Relaxed structures: Im-3m Na(100) on Cmmm Ta5B6(111)

6 cells of Na(100) on 2 of Ta5B6(111), with [021] along [10-1]; the film is strained by +1.3% and −3.0% in the plane and +1.4% along its normal. The learned potential PET-MAD placed the film on the substrate, for up to three pairs of terminations. DFT then relaxed up to 6 Å on each side of the interface, with the rest of the substrate held and the rest of the film rigid, and the same atoms of each slab alone.

The interface (B72Na36Ta60), relaxed in r2SCAN+rVV10:
168
Lattice="-9.0835 0 0 -3.4563 -11.3575 0 0 0 38.4" pbc="T T F"
B -7.385 -0.5 6.744
B -2.843 -0.5 6.744
B -7.384 -2.179 6.913
B -2.842 -2.179 6.913
Ta -5.143 -1.334 6.909
Ta -0.601 -1.334 6.909
B -9.656 -7.582 7.417
B -5.115 -7.582 7.417
B -11.94 -10.693 7.495
B -7.399 -10.693 7.495
Ta -7.393 -8.215 7.466
Ta -2.851 -8.215 7.466
Ta -9.658 -10.019 7.647
Ta -5.116 -10.019 7.647
B -8.484 -3.186 7.86
B -3.942 -3.186 7.86
Ta -6.208 -3.805 8.139
Ta -1.667 -3.805 8.139
B -10.737 -6.33 8.187
B -6.195 -6.33 8.187
Ta -8.474 -5.649 8.312
Ta -3.932 -5.649 8.312
B -5.025 -0.238 8.921
B -0.483 -0.238 8.921
Ta -7.316 -1.129 9.05
Ta -2.774 -1.129 9.05
B -9.565 -2.025 9.095
B -5.023 -2.025 9.095
B -7.297 -7.277 9.599
B -2.755 -7.277 9.599
Ta -9.569 -8.006 9.703
Ta -5.027 -8.006 9.703
Ta -11.845 -9.797 9.841
Ta -7.303 -9.797 9.841
B -9.58 -10.521 9.923
B -5.038 -10.521 9.923
B -6.123 -2.877 10.286
B -1.581 -2.877 10.286
Ta -8.388 -3.599 10.353
Ta -3.846 -3.599 10.353
Ta -10.659 -5.402 10.53
Ta -6.117 -5.402 10.53
B -8.387 -6.125 10.608
B -3.846 -6.125 10.608
Ta -4.946 -0.907 11.243
Ta -0.404 -0.907 11.243
B -7.217 -0.017 11.162
B -2.675 -0.017 11.162
B -7.215 -1.796 11.338
B -2.674 -1.796 11.338
Ta -7.213 -7.781 11.922
Ta -2.671 -7.781 11.922
B -9.481 -7.041 11.86
B -4.939 -7.041 11.86
Ta -9.483 -9.577 12.102
Ta -4.942 -9.577 12.102
B -11.754 -10.292 12.174
B -7.213 -10.292 12.174
B -8.298 -2.652 12.547
B -3.756 -2.652 12.547
Ta -6.027 -3.367 12.619
Ta -1.485 -3.367 12.619
Ta -8.298 -5.162 12.799
Ta -3.756 -5.162 12.799
B -10.569 -5.888 12.872
B -6.027 -5.888 12.872
B -8.298 -11.146 13.399
B -3.756 -11.146 13.399
Ta -7.112 -0.68 13.489
Ta -2.571 -0.68 13.489
B -9.383 -1.571 13.578
B -4.842 -1.571 13.578
B -7.113 -6.829 14.106
B -2.571 -6.829 14.106
Ta -9.383 -7.555 14.179
Ta -4.842 -7.555 14.179
B -9.385 -10.077 14.432
B -4.842 -10.077 14.428
Ta -11.646 -9.358 14.358
Ta -7.106 -9.356 14.357
B -5.928 -2.415 14.8
B -1.385 -2.415 14.798
Ta -8.193 -3.133 14.865
Ta -3.652 -3.134 14.862
Ta -10.457 -4.934 15.046
Ta -5.917 -4.932 15.044
B -8.188 -5.669 15.117
B -3.645 -5.668 15.115
B -10.471 -10.922 15.69
B -5.93 -10.921 15.681
Ta -4.736 -0.452 15.773
Ta -0.193 -0.452 15.773
B -7.014 -1.34 15.862
B -2.472 -1.342 15.854
B -9.286 -6.602 16.373
B -4.747 -6.598 16.361
Ta -7.007 -7.325 16.456
Ta -2.464 -7.326 16.454
Ta -9.278 -9.122 16.596
Ta -4.737 -9.119 16.584
B -11.567 -9.842 16.701
B -7.025 -9.847 16.694
Ta -5.825 -2.929 17.113
Ta -1.28 -2.929 17.109
B -8.108 -2.198 17.072
B -3.567 -2.2 17.065
Ta -8.092 -4.711 17.284
Ta -3.55 -4.71 17.284
B -10.365 -5.434 17.367
B -5.818 -5.423 17.355
Ta -6.92 -0.227 18.019
Ta -2.374 -0.23 17.989
B -8.102 -10.694 18.062
B -3.566 -10.681 18.065
B -4.646 -1.111 18.237
B -9.19 -1.1 18.25
Ta -4.664 -7.071 18.641
Ta -9.204 -7.076 18.672
Ta -11.452 -8.87 18.812
Ta -6.908 -8.88 18.8
B -6.95 -6.423 18.847
B -2.41 -6.396 18.79
B -9.2 -9.557 18.897
B -4.671 -9.525 18.882
Ta -3.459 -2.756 19.327
Ta -8.012 -2.75 19.338
B -5.736 -2.079 19.316
B -1.201 -2.072 19.31
Ta -10.286 -4.492 19.497
Ta -5.754 -4.493 19.498
B -8.036 -5.14 19.58
B -3.508 -5.122 19.591
Na -3.713 -11.158 20.726
Na -4.224 -0.046 20.673
Na -2.548 -6.744 21.446
Na -9.345 -9.007 21.457
Na -6.172 -7.251 21.491
Na -6.501 -1.727 22.043
Na -1.421 -2.386 22.084
Na -8.279 -4.858 22.152
Na -4.214 -4.237 22.334
Na -6.184 -10.273 23.516
Na -2.894 -9.116 23.715
Na -8.598 -7.546 24.391
Na -9.241 -10.764 24.895
Na -1.845 -5.259 25.004
Na -5.21 -7.059 25.11
Na -9.119 -0.843 25.067
Na -7.047 -3.862 25.245
Na -3.607 -2.113 25.188
Na -6.152 -10.559 27.589
Na -11.631 -8.666 27.589
Na -8.027 -6.774 27.589
Na -4.424 -4.881 27.589
Na -9.903 -2.988 27.589
Na -6.299 -1.095 27.589
Na -8.891 -9.613 29.681
Na -5.287 -7.72 29.681
Na -10.767 -5.827 29.681
Na -7.163 -3.934 29.681
Na -3.559 -2.042 29.681
Na -9.039 -0.149 29.681
Na -6.149 -10.562 31.873
Na -11.629 -8.669 31.873
Na -8.025 -6.776 31.873
Na -4.421 -4.883 31.873
Na -9.901 -2.99 31.873
Na -6.297 -1.097 31.873

The strained slab of Im-3m Na(100) alone (Na36), relaxed in r2SCAN+rVV10:
36
Lattice="-9.0835 0 0 -3.4563 -11.3575 0 0 0 24" pbc="T T F"
Na -8.894 -9.62 6.67
Na -5.287 -7.723 6.682
Na -10.778 -5.836 6.683
Na -7.171 -3.949 6.686
Na -3.577 -2.053 6.667
Na -9.055 -0.154 6.663
Na -6.149 -10.567 8.861
Na -11.631 -8.677 8.87
Na -8.042 -6.784 8.862
Na -4.425 -4.878 8.871
Na -9.919 -2.985 8.855
Na -6.315 -1.092 8.857
Na -5.303 -7.72 10.946
Na -7.176 -3.938 10.944
Na -8.895 -9.622 10.954
Na -10.772 -5.83 10.955
Na -3.575 -2.04 10.952
Na -9.044 -0.159 10.961
Na -6.161 -10.563 13.053
Na -11.641 -8.67 13.053
Na -8.037 -6.777 13.053
Na -4.433 -4.884 13.053
Na -9.912 -2.991 13.053
Na -6.309 -1.099 13.053
Na -8.9 -9.617 15.146
Na -5.296 -7.724 15.146
Na -10.776 -5.831 15.146
Na -7.172 -3.938 15.146
Na -3.568 -2.045 15.146
Na -9.048 -0.152 15.146
Na -6.158 -10.566 17.337
Na -11.638 -8.673 17.337
Na -8.034 -6.78 17.337
Na -4.43 -4.887 17.337
Na -9.91 -2.994 17.337
Na -6.306 -1.101 17.337

The interface (B72Na36Ta60), relaxed in r2SCAN+rVV10:
168
Lattice="-9.0835 0 0 -3.4563 -11.3575 0 0 0 38.4" pbc="T T F"
B -8.467 -3.171 6.71
B -3.925 -3.171 6.71
Ta -6.206 -3.831 6.789
Ta -1.664 -3.831 6.789
B -10.739 -6.237 7.027
B -6.197 -6.237 7.027
Ta -8.468 -5.592 6.964
Ta -3.926 -5.592 6.964
B -9.569 -1.97 7.434
B -5.027 -1.97 7.434
B -4.982 -0.256 7.562
B -0.44 -0.256 7.562
Ta -7.307 -1.181 7.689
Ta -2.765 -1.181 7.689
B -7.279 -7.332 8.021
B -2.737 -7.332 8.021
B -9.573 -10.488 8.31
B -5.032 -10.488 8.31
Ta -9.556 -7.967 8.277
Ta -5.014 -7.967 8.277
Ta -11.836 -9.813 8.463
Ta -7.294 -9.813 8.463
B -6.107 -2.887 8.915
B -1.565 -2.887 8.915
Ta -8.389 -3.606 9.008
Ta -3.847 -3.606 9.008
B -8.383 -6.116 9.229
B -3.841 -6.116 9.229
Ta -10.658 -5.378 9.186
Ta -6.116 -5.378 9.186
B -7.193 -0.008 9.741
B -2.651 -0.008 9.741
Ta -4.945 -0.916 9.846
Ta -0.403 -0.916 9.846
B -7.207 -1.789 9.928
B -2.666 -1.789 9.928
B -9.472 -7.054 10.437
B -4.93 -7.054 10.437
Ta -7.199 -7.779 10.502
Ta -2.657 -7.779 10.502
Ta -9.47 -9.581 10.675
Ta -4.928 -9.581 10.675
B -11.748 -10.301 10.753
B -7.206 -10.301 10.753
Ta -6.03 -3.365 11.234
Ta -1.488 -3.365 11.234
B -8.3 -2.642 11.157
B -3.758 -2.642 11.157
Ta -8.3 -5.172 11.411
Ta -3.758 -5.172 11.411
B -10.568 -5.906 11.482
B -6.027 -5.906 11.482
B -8.298 -11.146 11.993
B -3.756 -11.146 11.993
Ta -7.112 -0.68 12.082
Ta -2.571 -0.68 12.082
B -9.383 -1.571 12.172
B -4.842 -1.571 12.172
B -7.113 -6.829 12.699
B -2.571 -6.829 12.699
Ta -9.383 -7.555 12.772
Ta -4.842 -7.555 12.772
B -9.383 -10.065 13.024
B -4.842 -10.065 13.024
Ta -11.654 -9.35 12.953
Ta -7.112 -9.35 12.953
B -5.927 -2.425 13.397
B -1.385 -2.425 13.397
Ta -8.198 -3.14 13.469
Ta -3.656 -3.14 13.469
Ta -10.469 -4.936 13.649
Ta -5.927 -4.936 13.649
B -8.198 -5.662 13.722
B -3.656 -5.662 13.722
B -10.469 -10.92 14.25
B -5.927 -10.92 14.25
Ta -4.736 -0.454 14.33
Ta -0.196 -0.455 14.33
B -7.013 -1.348 14.429
B -2.469 -1.348 14.43
B -9.277 -6.598 14.948
B -4.735 -6.597 14.945
Ta -7.001 -7.331 15.017
Ta -2.458 -7.33 15.02
Ta -9.269 -9.123 15.194
Ta -4.728 -9.125 15.194
B -11.544 -9.849 15.265
B -7.001 -9.847 15.265
Ta -5.828 -2.909 15.739
Ta -1.286 -2.91 15.746
B -8.101 -2.192 15.676
B -3.563 -2.194 15.673
Ta -8.092 -4.726 15.942
Ta -3.55 -4.724 15.94
B -10.37 -5.438 16.006
B -5.829 -5.445 15.995
B -8.097 -10.702 16.509
B -3.553 -10.701 16.517
Ta -6.889 -0.227 16.572
Ta -2.348 -0.228 16.582
B -9.189 -1.131 16.695
B -4.646 -1.131 16.682
B -6.906 -6.393 17.199
B -2.363 -6.387 17.206
Ta -9.174 -7.116 17.264
Ta -4.63 -7.117 17.257
Ta -11.444 -8.884 17.424
Ta -6.905 -8.886 17.427
B -9.187 -9.611 17.518
B -4.647 -9.611 17.52
Ta -8.002 -2.672 17.961
Ta -3.463 -2.666 17.957
Ta -5.755 -4.535 18.144
B -1.182 -2.014 18.112
Ta -10.295 -4.531 18.172
B -5.722 -2.041 18.177
B -8.028 -5.153 18.448
B -3.491 -5.163 18.425
Ta -8.001 -11.325 18.735
Ta -3.46 -11.317 18.755
B -10.262 -10.514 18.947
B -5.724 -10.492 18.913
B -6.835 -0.892 18.866
B -2.284 -0.883 18.898
B -4.571 -6.254 19.444
Ta -6.823 -6.913 19.479
Ta -2.286 -6.905 19.484
B -9.103 -6.251 19.456
Ta -9.094 -8.668 19.647
Ta -4.541 -8.663 19.639
B -11.362 -9.334 19.72
B -6.821 -9.315 19.743
Na -0.953 -2.478 20.745
Na -7.411 -4.1 20.92
Na -3.836 -4 20.871
Na -6.344 -0.447 21.399
Na -5.822 -11.123 21.472
Na -9.696 -6.048 22.195
Na -11.572 -9.097 22.283
Na -4.831 -6.664 22.254
Na -7.531 -8.747 22.46
Na -2.88 -2.134 23.914
Na -8.667 -0.766 23.913
Na -6.083 -3.427 23.983
Na -5.322 -0.052 24.991
Na -9.219 -3.78 25.135
Na -5.209 -9.862 25.152
Na -3.392 -5.337 25.25
Na -10.522 -8.362 25.421
Na -7.076 -6.683 25.369
Na -7.895 -9.497 27.689
Na -4.291 -7.604 27.689
Na -9.771 -5.711 27.689
Na -6.167 -3.818 27.689
Na -2.563 -1.925 27.689
Na -8.043 -0.032 27.689
Na -5.154 -10.444 29.782
Na -10.634 -8.551 29.782
Na -7.03 -6.658 29.782
Na -3.426 -4.765 29.782
Na -8.906 -2.872 29.782
Na -5.302 -0.979 29.782
Na -7.892 -9.5 31.973
Na -4.288 -7.607 31.973
Na -9.768 -5.714 31.973
Na -6.164 -3.821 31.973
Na -2.56 -1.928 31.973
Na -8.04 -0.035 31.973

The interface (B72Na36Ta60), relaxed in r2SCAN+rVV10:
168
Lattice="-9.0835 0 0 -3.4563 -11.3575 0 0 0 38.4" pbc="T T F"
B -9.658 -7.585 6.826
B -5.116 -7.585 6.826
Ta -7.391 -8.222 6.89
Ta -2.849 -8.222 6.89
B -11.931 -10.635 7.109
B -7.389 -10.635 7.109
Ta -9.678 -9.993 7.07
Ta -5.136 -9.993 7.07
B -8.471 -3.192 7.491
B -3.929 -3.192 7.491
B -10.735 -6.329 7.613
B -6.193 -6.329 7.613
Ta -6.231 -3.838 7.57
Ta -1.689 -3.838 7.57
Ta -8.472 -5.635 7.738
Ta -3.93 -5.635 7.738
B -5.023 -0.267 8.127
B -0.482 -0.267 8.127
B -9.57 -2.037 8.292
B -5.028 -2.037 8.292
Ta -7.303 -1.131 8.413
Ta -2.761 -1.131 8.413
B -7.302 -7.288 9.018
B -2.76 -7.288 9.018
Ta -9.572 -8.021 9.116
Ta -5.03 -8.021 9.116
B -9.564 -10.536 9.325
B -5.022 -10.536 9.325
Ta -11.84 -9.791 9.288
Ta -7.298 -9.791 9.288
B -6.106 -2.866 9.683
B -1.564 -2.866 9.683
Ta -8.383 -3.6 9.792
Ta -3.841 -3.6 9.792
Ta -10.66 -5.396 9.94
Ta -6.118 -5.396 9.94
B -8.39 -6.127 10.021
B -3.848 -6.127 10.021
B -7.212 -0.027 10.54
B -2.67 -0.027 10.54
Ta -4.943 -0.914 10.612
Ta -0.402 -0.914 10.612
B -7.211 -1.798 10.713
B -2.67 -1.798 10.713
Ta -7.21 -7.779 11.343
Ta -2.668 -7.779 11.343
B -9.482 -7.044 11.266
B -4.94 -7.044 11.266
Ta -9.485 -9.586 11.517
Ta -4.943 -9.586 11.517
B -11.755 -10.31 11.587
B -7.213 -10.31 11.587
B -8.298 -2.652 11.949
B -3.756 -2.652 11.949
Ta -6.027 -3.367 12.02
Ta -1.485 -3.367 12.02
Ta -8.298 -5.162 12.201
Ta -3.756 -5.162 12.201
B -10.569 -5.888 12.274
B -6.027 -5.888 12.274
B -8.298 -11.146 12.801
B -3.756 -11.146 12.801
Ta -7.112 -0.68 12.891
Ta -2.571 -0.68 12.891
B -9.383 -1.571 12.98
B -4.842 -1.571 12.98
B -7.113 -6.829 13.508
B -2.571 -6.829 13.508
Ta -9.383 -7.555 13.581
Ta -4.842 -7.555 13.581
B -9.383 -10.065 13.833
B -4.842 -10.065 13.833
Ta -11.654 -9.35 13.761
Ta -7.112 -9.35 13.761
B -5.927 -2.425 14.206
B -1.385 -2.425 14.206
Ta -8.196 -3.143 14.278
Ta -3.654 -3.143 14.278
Ta -5.918 -4.937 14.45
B -8.192 -5.67 14.521
B -3.649 -5.668 14.523
Ta -10.462 -4.938 14.451
B -10.47 -10.916 15.043
B -5.929 -10.917 15.044
Ta -4.738 -0.455 15.128
Ta -0.198 -0.455 15.128
B -2.467 -1.35 15.219
B -7.009 -1.349 15.219
B -9.294 -6.591 15.786
B -4.754 -6.59 15.785
Ta -7.011 -7.309 15.866
Ta -2.47 -7.311 15.864
Ta -9.286 -9.124 16.038
Ta -4.745 -9.122 16.038
B -11.554 -9.836 16.107
B -7.012 -9.837 16.106
Ta -5.822 -2.919 16.545
Ta -1.279 -2.922 16.546
B -8.095 -2.205 16.461
B -3.553 -2.207 16.466
Ta -8.091 -4.719 16.68
Ta -3.549 -4.719 16.688
B -10.363 -5.432 16.776
B -5.814 -5.423 16.764
B -8.105 -10.71 17.288
B -3.564 -10.709 17.289
Ta -6.891 -0.245 17.34
Ta -2.348 -0.247 17.339
B -9.185 -1.127 17.467
B -4.643 -1.126 17.463
Ta -9.208 -7.071 18.079
Ta -4.673 -7.068 18.078
B -2.411 -6.407 18.227
Ta -11.489 -8.934 18.259
Ta -6.947 -8.931 18.259
B -6.961 -6.433 18.305
B -9.208 -9.499 18.6
B -4.67 -9.505 18.592
Ta -8.014 -2.692 18.739
Ta -3.477 -2.689 18.752
B -8.024 -5.144 18.949
Ta -10.278 -4.505 18.917
Ta -5.737 -4.502 18.901
B -1.191 -2.045 18.931
B -3.475 -5.159 18.987
B -5.744 -2.047 18.956
B -10.294 -10.531 19.516
B -5.76 -10.549 19.501
Ta -4.554 -0.043 19.475
Ta -0.016 -0.022 19.477
B -6.846 -0.863 19.66
B -2.288 -0.881 19.666
Na -2.225 -6.944 20.801
Na -8.751 -8.799 21.123
Na -4.962 -8.575 21.068
Na -7.322 -5.918 21.25
Na -9.735 -2.557 21.548
Na -3.682 -4.332 21.591
Na -6.078 -2.33 21.695
Na -11.065 -10.71 22.333
Na -2.728 -0.161 22.254
Na -9.715 -5.391 23.57
Na -3.94 -6.875 23.951
Na -7.166 -8.209 24.102
Na -6.444 -4.765 24.664
Na -3.026 -3.417 25.045
Na -5.033 -0.294 25.032
Na -8.549 -1.972 25.055
Na -4.528 -10.132 25.152
Na -10.301 -8.3 25.254
Na -11.065 -10.637 27.506
Na -7.462 -8.745 27.506
Na -3.858 -6.852 27.506
Na -9.337 -4.959 27.506
Na -5.733 -3.066 27.506
Na -2.129 -1.173 27.506
Na -4.721 -9.691 29.599
Na -10.201 -7.798 29.599
Na -6.597 -5.905 29.599
Na -2.993 -4.013 29.599
Na -8.472 -2.12 29.599
Na -4.869 -0.227 29.599
Na -11.063 -10.64 31.79
Na -7.459 -8.747 31.79
Na -3.855 -6.854 31.79
Na -9.335 -4.962 31.79
Na -5.731 -3.069 31.79
Na -2.127 -1.176 31.79
